Relaxed structures from a DFT study of these cases:
- an O vacancy with added 2 F near the interface of monoclinic HfO2(001) on amorphous SiO2
- an O vacancy near the interface of monoclinic HfO2(001) on amorphous SiO2

They can include metastable forms and reference structures, such as a clean host or a free molecule. Learned potentials proposed many of the starting structures, and made any amorphous part.

A periodic cell (FHf50O178Si39, net moment 1 μB), relaxed in r2SCAN:
268
Lattice="11.4649 0 0 0.1224 11.5557 0 0 0 26.6217" pbc="T T T"
O 0.55 4.108 0.047
O 10.499 1.87 0.102
O 2.883 8.668 0.105
O 7.937 8.855 0.105
O 3.452 11.346 0.079
O 1.167 6.761 0.201
O 6.166 4.184 0.298
O 2.787 2.319 0.51
O 9.647 5.32 0.514
O 0.587 9.339 0.515
O 7.452 0.271 0.624
Hf 5.679 11.422 0.681
O 5.45 7.023 0.78
Hf 3.536 6.801 0.982
Hf 9.996 9.037 0.973
Hf 0.787 2.256 1.218
Hf 7.77 4.51 1.24
Hf 9.128 0.806 1.398
Hf 4.735 3.213 1.379
Hf 0.134 5.605 1.576
Hf 2.41 10.126 1.551
Hf 6.824 8.008 1.674
O 1.193 0.337 1.772
O 8.313 2.705 1.805
O 3.614 4.909 1.753
O 5.854 9.746 1.885
O 10.632 7.375 1.998
O 5.477 1.467 2.357
O 10.135 10.709 2.401
O 0.914 3.795 2.54
O 7.754 6.185 2.46
O 3.293 8.379 2.575
O 10.818 1.767 2.736
O 8.617 8.69 2.718
O 6.3 4.04 2.818
O 1.692 6.296 2.806
O 3.864 10.989 2.771
O 3.548 2.87 3.23
O 10.328 5.133 3.223
O 8.147 0.577 3.284
O 1.251 9.757 3.273
O 5.9 7.603 3.504
Hf 0.212 0.021 3.652
Hf 7.143 2.31 3.682
Hf 2.621 4.633 3.694
Hf 9.493 6.988 3.705
Hf 4.84 9.368 3.746
Hf 3.976 1.072 4.024
Hf 10.86 3.371 4.149
Hf 1.775 7.951 4.128
Hf 8.671 10.319 4.093
Hf 6.32 5.705 4.169
O 1.939 0.803 4.402
O 6.658 10.054 4.448
O 8.856 3.055 4.499
O 4.322 5.411 4.467
O 11.23 7.568 4.559
O 5.868 1.328 5.031
O 10.552 10.563 5.046
O 1.31 3.648 5.096
O 8.224 5.941 5.114
O 3.651 8.26 5.159
O 11.149 1.482 5.335
O 4.373 10.737 5.345
O 6.6 3.793 5.38
O 2.062 6.09 5.409
O 8.949 8.399 5.367
O 3.595 2.053 5.903
O 1.363 8.982 5.92
O 8.282 11.307 5.929
O 10.497 4.396 5.957
O 5.957 6.591 6.056
Hf 1.593 1.744 6.281
Hf 8.478 4.064 6.343
Hf 10.85 8.628 6.337
Hf 6.281 10.967 6.292
Hf 3.927 6.364 6.374
Hf 9.907 0.424 6.709
Hf 5.32 2.756 6.71
Hf 3.108 9.66 6.741
Hf 0.774 5.071 6.782
Hf 7.702 7.353 6.783
O 2.136 11.452 7.036
O 8.968 2.244 7.124
O 4.357 4.534 7.128
O 6.706 9.124 7.086
O 11.319 6.865 7.233
O 10.881 10.28 7.645
O 6.211 1.052 7.653
O 1.649 3.357 7.705
O 8.575 5.656 7.77
O 4.002 7.96 7.764
O 4.779 10.524 7.928
O 0.099 1.293 7.951
O 7.011 3.63 7.987
O 2.443 5.921 8.038
O 9.348 8.199 8.021
O 8.831 0.089 8.521
O 4.276 2.432 8.537
O 2.004 9.302 8.506
O 11.152 4.711 8.62
O 6.668 7.04 8.682
Hf 7.908 1.875 8.896
Hf 5.664 8.81 8.937
Hf 1.084 11.115 8.875
Hf 3.315 4.208 8.968
Hf 10.23 6.521 9.063
Hf 4.702 0.598 9.277
Hf 0.159 2.898 9.367
Hf 7.09 5.209 9.43
Hf 9.383 9.832 9.354
Hf 2.491 7.558 9.45
O 2.704 0.248 9.664
O 7.389 9.554 9.703
O 5.081 4.89 9.847
O 9.634 2.442 9.859
O 0.529 7.095 9.926
O 6.588 0.837 10.246
O 11.266 10.127 10.208
O 2.022 3.174 10.296
O 8.957 5.396 10.411
O 4.428 7.731 10.388
O 7.327 3.292 10.527
O 5.13 10.228 10.51
O 0.458 0.993 10.556
O 2.818 5.604 10.64
O 9.689 7.931 10.702
O 4.311 1.606 11.068
O 2.113 8.83 11.11
O 8.968 10.949 11.138
O 11.248 3.867 11.253
Hf 2.314 1.187 11.527
O 6.697 6.097 11.486
Hf 9.209 3.617 11.583
Hf 4.694 5.912 11.627
Hf 7.056 10.457 11.592
Hf 0.117 8.251 11.711
Hf 6.126 2.189 11.788
Hf 10.752 11.527 11.837
Hf 3.86 9.449 11.903
Hf 1.551 4.58 12.026
Hf 8.395 7.005 12.319
O 7.513 8.742 12.327
O 3.01 11.12 12.359
O 4.992 3.84 12.483
O 1.455 6.896 12.615
O 10.998 9.824 12.719
O 9.635 1.652 12.795
O 2.52 2.868 12.831
O 7.205 0.662 12.877
O 7.598 3.068 13.04
O 4.016 7.691 13.001
O 9.35 4.916 13.085
O 10.453 7.065 13.145
O 5.46 10.493 13.088
O 0.671 0.605 13.183
O 3.277 5.375 13.271
Si 3.977 3.076 13.529
O 4.768 1.577 13.591
Si 8.243 1.704 13.643
O 0.472 4.774 13.65
Si 2.726 6.871 13.611
Si 10.585 5.585 13.91
Si 5.028 0.035 14.24
O 7.938 6.867 14.268
O 1.588 9.749 14.307
Si 0.818 11.219 14.489
O 3.824 3.458 15.046
O 2.365 7.367 15.114
O 10.799 10.912 15.118
O 3.921 11.016 15.078
O 8.197 1.683 15.267
O 6.127 0.261 15.393
O 10.402 5.448 15.511
O 9.021 8.941 15.468
Si 1.652 8.745 15.597
O 1.509 0.377 15.721
Si 8.103 7.602 15.672
O 0.104 8.525 16.036
Si 10.352 9.638 16.024
Si 6.875 1.415 16.226
O 6.677 8.001 16.289
Si 2.908 11.124 16.317
O 5.992 2.782 16.384
Si 4.588 3.613 16.445
O 4.729 5.212 16.637
O 2.465 9.599 16.723
O 8.735 6.716 16.902
Si 10.09 5.857 17.037
O 3.436 0.37 17.549
O 3.557 3.033 17.534
O 10.116 10.152 17.517
O 4.566 7.756 17.624
O 7.181 0.84 17.706
O 11.328 6.737 17.665
Si 6.07 8.384 17.726
Si 4.235 6.179 17.845
O 6.306 9.968 17.853
O 2.655 6.04 18.133
O 9.982 4.68 18.174
Si 3.087 1.738 18.36
O 1.507 1.752 18.655
Si 7.013 11.136 18.72
O 5.105 5.647 19.102
O 6.684 7.74 19.101
Si 10.033 10.565 19.063
O 10.769 0.353 19.303
O 8.447 10.752 19.391
Si 1.796 6.223 19.489
Si 10.692 4.376 19.631
O 0.639 5.134 19.625
O 3.961 1.776 19.7
O 1.298 7.728 19.686
Si 0.364 1.471 19.774
O 10.956 2.815 19.905
O 5.917 11.419 19.871
Si 6.186 6.464 19.97
O 10.718 9.414 19.976
O 7.442 5.518 20.28
Si 0.704 8.943 20.53
O 1.8 10.149 20.461
Si 4.801 0.83 20.693
F 2.786 5.907 20.679
O 9.823 4.873 20.904
O 1.136 1.025 21.152
O 5.466 6.839 21.387
O 5.833 1.749 21.515
Si 8.356 5.06 21.528
O 3.648 0.044 21.559
Si 2.166 11.282 21.576
O 5.192 4.225 21.948
O 7.737 3.655 22.12
O 0.539 8.51 22.086
Si 6.238 3.054 22.356
Si 5.033 5.745 22.505
O 8.355 6.242 22.662
O 1.684 10.671 23.023
O 3.589 5.909 23.152
Si 0.742 9.379 23.43
O 6.049 5.853 23.767
O 6.068 2.531 23.891
Si 7.427 6.635 23.952
O 10.769 9.84 23.982
O 7.13 8.194 24.238
O 10.123 0.735 24.335
O 11.259 3.013 24.408
O 1.739 4.709 24.357
O 8.271 10.45 24.507
O 3.539 1.472 24.581
Si 3.248 5.218 24.577
O 1.354 8.453 24.603
O 10.736 5.53 24.751
Si 9.798 10.803 24.815
Si 4.823 2.467 24.899
O 4.162 3.929 24.957
Si 0.36 4.387 25.057
Si 11.099 1.643 25.202
O 8.161 6.045 25.277
Si 7.271 9.432 25.291
O 1.131 1.091 25.664
O 3.45 6.253 25.742
O 5.935 10.209 25.716
Si 9.697 6.236 25.763
Si 2.768 1.12 25.968
O 10.142 7.749 25.999
Si 1.386 8.246 26.199
O 5.231 1.85 26.364
O 9.968 10.8 26.434

A periodic cell (FHf50O178Si39, charge -1), relaxed in r2SCAN:
268
Lattice="11.4649 0 0 0.1224 11.5557 0 0 0 26.6217" pbc="T T T"
O 10.479 1.807 0.117
O 0.485 4.064 0.074
O 2.87 8.627 0.106
O 7.91 8.818 0.119
O 3.429 11.308 0.092
O 1.147 6.724 0.203
O 6.142 4.149 0.313
O 2.762 2.279 0.513
O 9.611 5.301 0.526
O 0.575 9.294 0.514
O 7.445 0.23 0.637
Hf 5.667 11.395 0.686
O 5.433 6.991 0.781
Hf 3.52 6.764 0.972
Hf 9.976 9.005 0.973
Hf 0.765 2.221 1.231
Hf 7.746 4.482 1.254
Hf 9.111 0.775 1.414
Hf 4.71 3.178 1.382
Hf 0.109 5.576 1.587
Hf 2.389 10.086 1.558
Hf 6.801 7.978 1.689
O 1.171 0.299 1.78
O 8.295 2.676 1.816
O 3.591 4.878 1.758
O 5.826 9.715 1.89
O 10.609 7.344 2.005
O 5.457 1.436 2.365
O 10.114 10.678 2.401
O 7.729 6.156 2.475
O 0.896 3.762 2.553
O 3.271 8.344 2.582
O 8.594 8.661 2.73
O 10.799 1.736 2.751
O 6.278 4.01 2.834
O 1.664 6.263 2.821
O 3.836 10.957 2.79
O 3.527 2.841 3.236
O 10.307 5.106 3.236
O 8.13 0.551 3.299
O 1.23 9.725 3.282
O 5.874 7.573 3.514
Hf 7.125 2.286 3.699
Hf 2.602 4.604 3.707
Hf 9.473 6.963 3.72
Hf 0.319 11.548 3.665
Hf 4.817 9.342 3.761
Hf 3.956 1.044 4.039
Hf 1.756 7.921 4.143
Hf 8.649 10.292 4.107
Hf 10.842 3.344 4.167
Hf 6.3 5.677 4.186
O 1.918 0.78 4.414
O 8.836 3.033 4.511
O 4.302 5.38 4.483
O 6.635 10.027 4.461
O 11.209 7.546 4.569
O 5.849 1.305 5.041
O 1.294 3.625 5.11
O 8.204 5.918 5.125
O 10.531 10.541 5.051
O 3.632 8.238 5.172
O 11.131 1.458 5.347
O 6.583 3.771 5.399
O 2.045 6.068 5.426
O 8.93 8.376 5.381
O 4.355 10.714 5.361
O 3.578 2.032 5.916
O 1.345 8.956 5.933
O 8.262 11.28 5.941
O 10.481 4.369 5.972
O 5.938 6.572 6.068
Hf 1.572 1.725 6.3
Hf 6.261 10.945 6.313
Hf 8.46 4.044 6.364
Hf 3.908 6.342 6.396
Hf 10.831 8.604 6.356
Hf 9.886 0.402 6.725
Hf 5.3 2.736 6.732
Hf 0.756 5.051 6.807
Hf 7.682 7.332 6.804
Hf 3.09 9.637 6.762
O 2.117 11.43 7.044
O 8.945 2.22 7.135
O 6.691 9.106 7.107
O 4.347 4.519 7.152
O 11.298 6.844 7.244
O 10.864 10.26 7.649
O 6.191 1.032 7.665
O 1.637 3.337 7.723
O 8.557 5.639 7.777
O 3.987 7.938 7.78
O 4.761 10.503 7.949
O 0.081 1.278 7.957
O 6.999 3.613 8.01
O 9.329 8.179 8.04
O 2.428 5.901 8.06
O 8.813 0.068 8.535
O 1.994 9.286 8.525
O 4.264 2.42 8.555
O 11.141 4.696 8.635
O 6.653 7.021 8.701
Hf 7.895 1.86 8.923
Hf 1.068 11.102 8.889
Hf 3.306 4.197 9.002
Hf 5.646 8.791 8.967
Hf 10.206 6.503 9.093
Hf 4.682 0.585 9.303
Hf 0.144 2.883 9.391
Hf 9.36 9.809 9.379
Hf 7.084 5.192 9.461
Hf 2.478 7.541 9.483
O 2.685 0.246 9.671
O 7.368 9.527 9.734
O 9.618 2.435 9.869
O 5.076 4.879 9.88
O 0.513 7.081 9.933
O 11.246 10.116 10.207
O 6.572 0.824 10.261
O 2.008 3.162 10.32
O 8.953 5.348 10.397
O 4.418 7.718 10.41
O 5.113 10.217 10.537
O 0.44 0.979 10.551
O 7.313 3.276 10.553
O 2.814 5.585 10.665
O 9.672 7.903 10.732
O 4.297 1.601 11.084
O 2.095 8.81 11.134
O 8.949 10.928 11.149
O 11.237 3.852 11.277
Hf 2.289 1.193 11.548
Hf 9.197 3.615 11.611
O 6.698 6.089 11.553
Hf 7.032 10.45 11.625
Hf 4.689 5.894 11.67
Hf 0.088 8.216 11.733
Hf 6.114 2.171 11.817
Hf 10.74 11.507 11.841
Hf 3.841 9.445 11.935
Hf 1.534 4.573 12.075
O 3.002 11.122 12.349
O 7.487 8.751 12.387
O 4.987 3.832 12.505
Hf 8.363 7.02 12.477
O 1.438 6.841 12.595
O 10.979 9.802 12.709
O 9.632 1.645 12.764
O 7.208 0.64 12.875
O 2.526 2.862 12.87
O 3.986 7.675 13.016
O 0.679 0.635 13.145
O 7.597 3.042 13.065
O 9.319 4.926 13.119
O 5.426 10.488 13.13
O 10.449 7.055 13.195
O 3.26 5.366 13.311
O 4.786 1.564 13.609
Si 8.257 1.671 13.642
Si 3.988 3.06 13.568
Si 2.69 6.863 13.626
O 0.435 4.756 13.685
Si 10.554 5.573 13.978
Si 5.024 0.026 14.302
O 1.584 9.814 14.265
O 8.003 6.946 14.416
Si 0.812 11.279 14.481
O 10.756 11.016 15.033
O 3.888 3.454 15.081
O 2.26 7.401 15.085
O 3.892 11.096 15.143
O 8.27 1.605 15.253
O 6.166 0.225 15.411
O 8.922 9.121 15.529
O 10.368 5.415 15.573
Si 1.563 8.798 15.551
O 1.48 0.414 15.723
Si 8.099 7.73 15.837
O 11.469 8.629 15.92
Si 10.303 9.775 16.003
Si 6.962 1.355 16.243
O 6.112 2.748 16.335
O 6.628 7.987 16.388
Si 2.855 11.134 16.376
Si 4.722 3.585 16.456
O 4.852 5.158 16.699
O 2.345 9.617 16.712
O 8.935 6.91 17.009
Si 10.189 5.895 17.112
O 10.22 10.339 17.498
O 3.741 2.991 17.562
O 0.095 6.607 17.61
O 4.512 7.634 17.557
F 4.955 9.909 17.552
O 3.238 0.385 17.652
O 7.301 0.827 17.716
Si 5.93 8.614 17.758
Si 4.197 6.121 17.853
O 2.592 5.888 18.03
O 7.243 9.723 18.011
O 9.991 4.685 18.227
Si 3.188 1.786 18.442
Si 1.223 6.342 18.74
Si 7.36 11.099 18.772
O 1.675 2.116 18.856
Si 10.277 10.713 19.058
O 11.158 0.405 19.237
O 4.923 5.611 19.22
O 6.303 7.885 19.246
O 1.426 7.689 19.609
O 8.797 11.123 19.566
O 4.158 1.688 19.706
Si 10.693 4.39 19.698
O 0.641 5.183 19.719
O 6.124 11.309 19.83
Si 0.548 1.593 19.883
O 10.912 9.468 19.891
Si 5.99 6.529 20.013
O 11 2.842 20.081
O 7.322 5.637 20.295
Si 0.862 8.922 20.463
O 1.981 10.105 20.459
Si 4.996 0.702 20.656
O 9.74 4.922 20.898
O 1.33 1.016 21.216
O 5.986 1.647 21.518
Si 8.264 5.119 21.494
O 5.316 6.788 21.485
Si 2.336 11.232 21.577
O 3.95 11.504 21.551
O 5.139 4.117 21.966
O 0.641 8.488 22.024
O 7.697 3.694 22.102
Si 6.248 2.993 22.343
Si 4.969 5.631 22.539
O 8.271 6.255 22.682
O 1.807 10.61 23.018
O 3.496 5.758 23.137
Si 0.815 9.342 23.382
O 5.979 5.758 23.811
O 6.054 2.486 23.892
O 10.836 9.824 23.927
Si 7.339 6.583 23.975
O 10.092 0.678 24.338
O 7.012 8.13 24.288
O 11.183 2.967 24.433
O 1.693 4.614 24.415
O 8.301 10.321 24.479
O 3.529 1.415 24.59
Si 3.199 5.133 24.599
O 1.358 8.403 24.591
O 10.693 5.492 24.764
Si 9.82 10.719 24.785
Si 4.813 2.412 24.899
O 4.131 3.864 25.003
Si 0.293 4.334 25.082
Si 11.063 1.584 25.21
O 8.112 6.009 25.294
Si 7.252 9.383 25.295
O 1.109 1.054 25.66
O 3.426 6.203 25.732
O 5.942 10.211 25.712
Si 9.65 6.207 25.766
Si 2.743 1.077 25.971
O 10.108 7.718 25.995
Si 1.374 8.206 26.188
O 5.22 1.806 26.372
O 9.967 10.731 26.409

A periodic cell (FHf50O178Si39, charge +1), relaxed in r2SCAN:
268
Lattice="11.4649 0 0 0.1224 11.5557 0 0 0 26.6217" pbc="T T T"
O 10.489 1.831 0.106
O 0.526 4.077 0.053
O 2.877 8.637 0.093
O 7.932 8.834 0.115
O 3.443 11.315 0.088
O 1.163 6.727 0.199
O 6.144 4.161 0.299
O 2.77 2.292 0.502
O 9.645 5.296 0.539
O 0.584 9.309 0.513
O 7.446 0.248 0.624
Hf 5.671 11.402 0.699
O 5.454 7.01 0.754
Hf 3.545 6.779 0.96
Hf 9.992 9.017 0.983
Hf 0.775 2.232 1.226
Hf 7.751 4.49 1.242
Hf 9.116 0.787 1.405
Hf 4.722 3.191 1.389
Hf 0.131 5.581 1.589
Hf 2.403 10.096 1.552
Hf 6.82 7.984 1.684
O 1.188 0.312 1.776
O 8.302 2.686 1.808
O 3.607 4.895 1.752
O 5.854 9.725 1.894
O 10.629 7.354 2.004
O 5.469 1.445 2.364
O 10.126 10.688 2.4
O 0.91 3.771 2.546
O 7.745 6.162 2.466
O 3.288 8.353 2.569
O 10.81 1.746 2.743
O 8.611 8.667 2.727
O 6.289 4.02 2.822
O 1.678 6.273 2.821
O 3.858 10.966 2.776
O 3.538 2.85 3.231
O 10.327 5.117 3.238
O 8.136 0.557 3.288
O 1.244 9.735 3.274
O 5.883 7.577 3.499
Hf 0.209 0.001 3.656
Hf 7.139 2.293 3.689
Hf 2.617 4.616 3.701
Hf 9.492 6.969 3.715
Hf 4.833 9.348 3.751
Hf 3.97 1.052 4.03
Hf 1.77 7.932 4.131
Hf 8.664 10.301 4.099
Hf 10.855 3.352 4.157
Hf 6.315 5.685 4.176
O 1.933 0.783 4.412
O 8.85 3.039 4.507
O 4.317 5.389 4.48
O 6.651 10.027 4.462
O 11.225 7.556 4.568
O 5.861 1.313 5.038
O 10.545 10.549 5.049
O 1.306 3.634 5.104
O 8.218 5.927 5.121
O 3.645 8.246 5.163
O 11.146 1.467 5.341
O 6.595 3.779 5.388
O 2.059 6.077 5.42
O 8.946 8.385 5.38
O 4.369 10.723 5.353
O 3.591 2.045 5.908
O 1.36 8.974 5.924
O 8.276 11.298 5.932
O 10.494 4.38 5.967
O 5.953 6.59 6.059
Hf 1.588 1.735 6.286
Hf 8.475 4.054 6.348
Hf 10.849 8.619 6.344
Hf 6.277 10.959 6.299
Hf 3.924 6.355 6.38
Hf 9.902 0.415 6.709
Hf 5.313 2.747 6.717
Hf 3.104 9.651 6.745
Hf 0.77 5.062 6.786
Hf 7.697 7.345 6.791
O 8.964 2.233 7.132
O 4.358 4.529 7.144
O 6.713 9.123 7.111
O 2.138 11.445 7.05
O 11.314 6.856 7.241
O 10.877 10.276 7.649
O 6.207 1.046 7.663
O 1.648 3.351 7.717
O 8.571 5.65 7.778
O 3.999 7.955 7.773
O 4.777 10.518 7.943
O 0.096 1.288 7.955
O 7.009 3.625 7.996
O 2.44 5.918 8.05
O 9.347 8.191 8.043
O 8.818 0.077 8.526
O 4.272 2.426 8.55
O 1.998 9.294 8.512
O 11.149 4.706 8.63
O 6.657 7.031 8.689
Hf 7.905 1.87 8.9
Hf 5.66 8.804 8.947
Hf 1.084 11.109 8.878
Hf 3.315 4.205 8.976
Hf 10.229 6.512 9.07
Hf 4.701 0.593 9.289
Hf 0.16 2.891 9.369
Hf 7.093 5.203 9.429
Hf 9.371 9.831 9.355
Hf 2.485 7.554 9.454
O 2.705 0.236 9.685
O 7.388 9.52 9.744
O 9.634 2.439 9.867
O 5.084 4.893 9.863
O 0.522 7.102 9.934
O 11.251 10.117 10.211
O 6.588 0.832 10.259
O 2.021 3.168 10.313
O 8.952 5.39 10.418
O 4.417 7.73 10.402
O 0.458 0.987 10.549
O 7.327 3.29 10.535
O 5.134 10.226 10.53
O 2.815 5.599 10.649
O 9.681 7.91 10.747
O 4.313 1.611 11.087
O 2.1 8.848 11.117
O 8.959 10.947 11.146
O 11.25 3.873 11.264
Hf 2.309 1.202 11.531
O 6.703 6.118 11.519
Hf 9.212 3.622 11.581
Hf 4.7 5.926 11.624
Hf 7.057 10.441 11.616
Hf 0.107 8.257 11.717
Hf 6.13 2.191 11.789
Hf 10.746 11.529 11.822
Hf 3.838 9.473 11.907
Hf 1.549 4.585 12.031
Hf 8.412 7.008 12.345
O 7.535 8.744 12.401
O 3.02 11.15 12.39
O 5.003 3.854 12.488
O 1.449 6.895 12.597
O 11.003 9.839 12.729
O 9.638 1.656 12.777
O 7.203 0.66 12.89
O 2.528 2.884 12.858
O 3.998 7.734 13.029
O 7.602 3.07 13.051
O 9.356 4.926 13.091
O 5.459 10.498 13.116
O 0.665 0.657 13.164
O 10.465 7.075 13.206
O 3.285 5.403 13.285
Si 3.991 3.097 13.53
O 4.78 1.6 13.628
Si 8.254 1.701 13.629
Si 2.71 6.894 13.601
O 0.486 4.784 13.674
Si 10.588 5.574 13.936
Si 5.031 0.052 14.252
O 1.58 9.824 14.285
O 8.011 6.856 14.353
Si 0.79 11.281 14.471
O 3.878 3.526 15.052
O 2.305 7.408 15.1
O 10.751 11.006 15.082
O 3.92 11.054 15.105
O 8.234 1.666 15.258
O 6.129 0.26 15.424
O 10.385 5.362 15.542
Si 1.593 8.8 15.548
O 8.924 9.052 15.536
O 1.478 0.41 15.728
Si 8.221 7.591 15.734
O 11.511 8.635 15.979
Si 10.308 9.741 16.002
Si 6.925 1.408 16.213
Si 2.874 11.147 16.311
O 6.055 2.789 16.386
Si 4.651 3.586 16.439
O 6.738 7.763 16.451
O 4.811 5.2 16.729
O 2.44 9.608 16.699
O 9.002 6.863 16.991
Si 10.241 5.82 17.075
O 3.626 3.04 17.55
O 10.11 10.256 17.509
O 3.395 0.371 17.568
O 0.146 6.545 17.561
O 4.612 7.797 17.641
O 7.244 0.866 17.708
Si 6.328 8.386 17.84
Si 4.186 6.012 17.944
O 6.542 9.942 17.858
O 2.628 6.052 18.118
O 10.009 4.673 18.241
Si 3.116 1.75 18.38
O 1.547 1.857 18.698
Si 7.119 11.194 18.75
Si 1.17 6.373 18.781
F 3.93 8.419 18.756
Si 10.102 10.623 19.065
O 10.862 0.385 19.311
O 5.016 5.699 19.251
O 6.659 7.726 19.256
O 8.53 10.837 19.461
O 1.308 7.719 19.628
O 4.008 1.763 19.708
Si 10.714 4.37 19.705
O 0.678 5.153 19.708
Si 0.433 1.503 19.826
O 5.94 11.393 19.826
O 10.768 9.428 19.934
O 11.002 2.824 20.021
Si 6.172 6.434 20.122
O 7.413 5.463 20.336
Si 0.739 8.935 20.512
O 1.866 10.111 20.451
Si 4.843 0.801 20.691
O 9.819 4.889 20.952
O 1.22 0.999 21.168
O 5.891 1.709 21.502
O 5.454 6.818 21.511
Si 8.355 5.019 21.593
Si 2.224 11.237 21.585
O 3.831 11.549 21.55
O 5.247 4.193 21.964
O 0.564 8.483 22.054
O 7.771 3.596 22.16
Si 6.269 2.997 22.384
Si 5.031 5.675 22.598
O 8.29 6.202 22.714
O 1.724 10.616 23.015
O 3.534 5.808 23.107
Si 0.752 9.339 23.42
O 6.056 2.472 23.903
O 6.006 5.799 23.873
O 10.776 9.817 23.943
Si 7.384 6.6 24.027
O 10.109 0.696 24.329
O 7.083 8.158 24.269
O 11.228 2.973 24.414
O 1.689 4.677 24.356
O 8.273 10.39 24.492
O 3.529 1.417 24.584
Si 3.198 5.164 24.573
O 1.342 8.407 24.596
O 10.69 5.489 24.756
Si 9.797 10.758 24.804
Si 4.801 2.42 24.907
O 4.13 3.879 24.92
Si 0.316 4.348 25.068
Si 11.082 1.599 25.207
O 8.135 6.018 25.338
Si 7.26 9.411 25.308
O 1.118 1.047 25.654
O 3.444 6.216 25.711
O 5.93 10.2 25.722
Si 9.686 6.212 25.791
Si 2.749 1.081 25.973
O 10.136 7.725 26
Si 1.376 8.212 26.198
O 5.214 1.826 26.373
O 9.968 10.758 26.42
